Relaxed point defects in Mg2H4As2O9 (P21/c)

Each is one defect in a periodic cell, named by the atoms that it adds and removes. Nearby atoms may have rearranged, and its site needn't be the most stable one. Unless it was free, the lattice is the bulk crystal's, which may come from another functional.

One interstitial Na atom (As16H32Mg16NaO72), relaxed in r2SCAN with the lattice free:
137
Lattice="-5.9399 0.0001 7.6534 -12.9399 -0.0196 -0.0136 19.3884 -14.1298 0.0034" pbc="T T T"
O -3.687 -5.314 0.154
O 2.782 -5.294 0.155
As 13.319 -11.557 0.396
As 6.815 -11.54 0.404
O 1.568 -10.392 0.532
O 8.02 -10.379 0.538
Mg -1.656 -5.454 0.645
Mg 4.812 -5.446 0.648
O -10.062 -2.318 0.562
O -3.675 -2.315 0.554
O 1.178 -7.541 0.913
O 7.654 -7.54 0.931
O 7.508 -13.035 1.034
H -4.559 -2.21 0.972
H -10.863 -1.953 0.974
O 14.104 -13.022 1.054
Mg 10.035 -10.57 1.054
Mg 3.559 -10.521 1.091
O -6.415 -2.214 1.111
O -0.061 -2.158 1.144
As -4.861 -5.981 1.157
As 1.603 -5.962 1.15
H -3.123 -2.733 1.242
O -6.207 -4.982 1.259
O 0.26 -4.959 1.257
H -9.584 -2.756 1.287
O 12.029 -11.168 1.421
O 5.531 -11.149 1.439
H -7.248 -0.68 1.581
H -0.935 -0.717 1.657
O 11.505 -14.109 1.842
H -8.762 -0.39 1.816
H -0.657 -7.47 1.893
H 5.82 -7.458 1.899
O -1.533 -7.053 1.934
O 4.945 -7.039 1.939
O -1.593 -0.008 1.863
H -2.162 -7.756 2.206
H 4.314 -7.734 2.227
H -2.353 -0.44 2.311
O -8.553 -4.098 2.354
O -2.092 -4.079 2.357
O 3.206 -12.006 2.55
O 9.667 -12.044 2.491
H 0.116 -9.813 2.481
H 6.579 -9.79 2.511
As 8.313 -13.035 2.612
As 14.805 -12.997 2.701
O 3.467 -9.222 2.687
O 9.94 -9.25 2.673
O -4.088 -5.965 2.744
O 2.382 -5.963 2.734
Mg -6.568 -3.54 2.731
Mg -0.111 -3.514 2.734
H 1.394 -9.014 2.823
H 7.879 -9.02 2.827
O -10.657 -0.485 2.878
O -4.117 -0.453 2.91
Mg 11.574 -12.497 3.135
Mg 5.13 -12.482 3.159
O 0.583 -9.38 3.215
O 7.065 -9.363 3.236
O -4.561 -3.308 3.24
O 1.898 -3.322 3.239
As -3.37 -4.489 3.386
As 3.097 -4.492 3.381
O 7.153 -12.363 3.637
O 13.592 -12.355 3.668
O -13.135 -1.82 3.974
O -6.634 -1.809 3.956
As -2.612 -9.694 4.224
As 3.86 -9.671 4.243
O -1.421 -10.875 4.37
O 5.059 -10.842 4.385
O -6.565 -4.804 4.395
O -0.108 -4.801 4.388
Mg -11.112 -1.701 4.451
Mg -4.617 -1.667 4.489
O 4.675 -13.698 4.732
O 11.075 -13.71 4.714
H -7.377 -5.17 4.787
H -0.921 -5.144 4.796
Mg 0.586 -10.644 4.88
Mg 7.069 -10.649 4.889
O -1.894 -8.218 4.866
O 4.576 -8.2 4.889
O -9.449 -4.961 4.924
As -7.847 -1.167 4.923
O -2.983 -4.914 4.95
As -14.295 -1.148 4.998
H -6.099 -4.37 5.129
H 0.379 -4.374 5.113
O -9.188 -2.177 5.061
O -2.709 -2.12 5.133
H 9.31 -13.723 5.313
O 2.571 -10.085 5.256
O 9.05 -10.085 5.267
H -3.82 -6.428 5.405
H 2.643 -6.43 5.397
O -4.449 -7.13 5.676
O 2.013 -7.124 5.685
H -5.325 -6.713 5.718
H 1.138 -6.706 5.725
H 2.78 -13.793 5.794
O -4.548 -0.054 5.782
O -10.838 -0.026 5.758
H 1.266 -13.503 6.029
H 7.893 -13.447 5.967
O -11.513 -3.035 6.172
O -5.072 -2.996 6.203
H 3.601 -11.427 6.323
H 10.081 -11.431 6.382
O 0.225 -9.201 6.351
O 6.698 -9.204 6.366
O 0.433 -11.969 6.499
O 7.019 -12.005 6.48
As -1.121 -8.202 6.453
As 5.354 -8.202 6.474
Mg -9.541 -3.662 6.52
H 4.881 -12.23 6.636
H -1.423 -11.973 6.638
Mg -3.078 -3.594 6.57
O -13.49 -1.148 6.576
O -7.146 -1.142 6.57
O -7.16 -6.642 6.698
O -0.697 -6.624 6.693
O 4.08 -11.865 7.048
Mg -4.326 -8.729 6.966
Mg 2.145 -8.718 6.975
O 10.633 -11.849 7.07
O -7.55 -3.791 7.078
O -1.062 -3.785 7.085
As -12.797 -2.643 7.206
As -6.362 -2.607 7.228
O -2.295 -8.87 7.456
O 4.175 -8.869 7.469
Na -9.185 -0.017 7.637
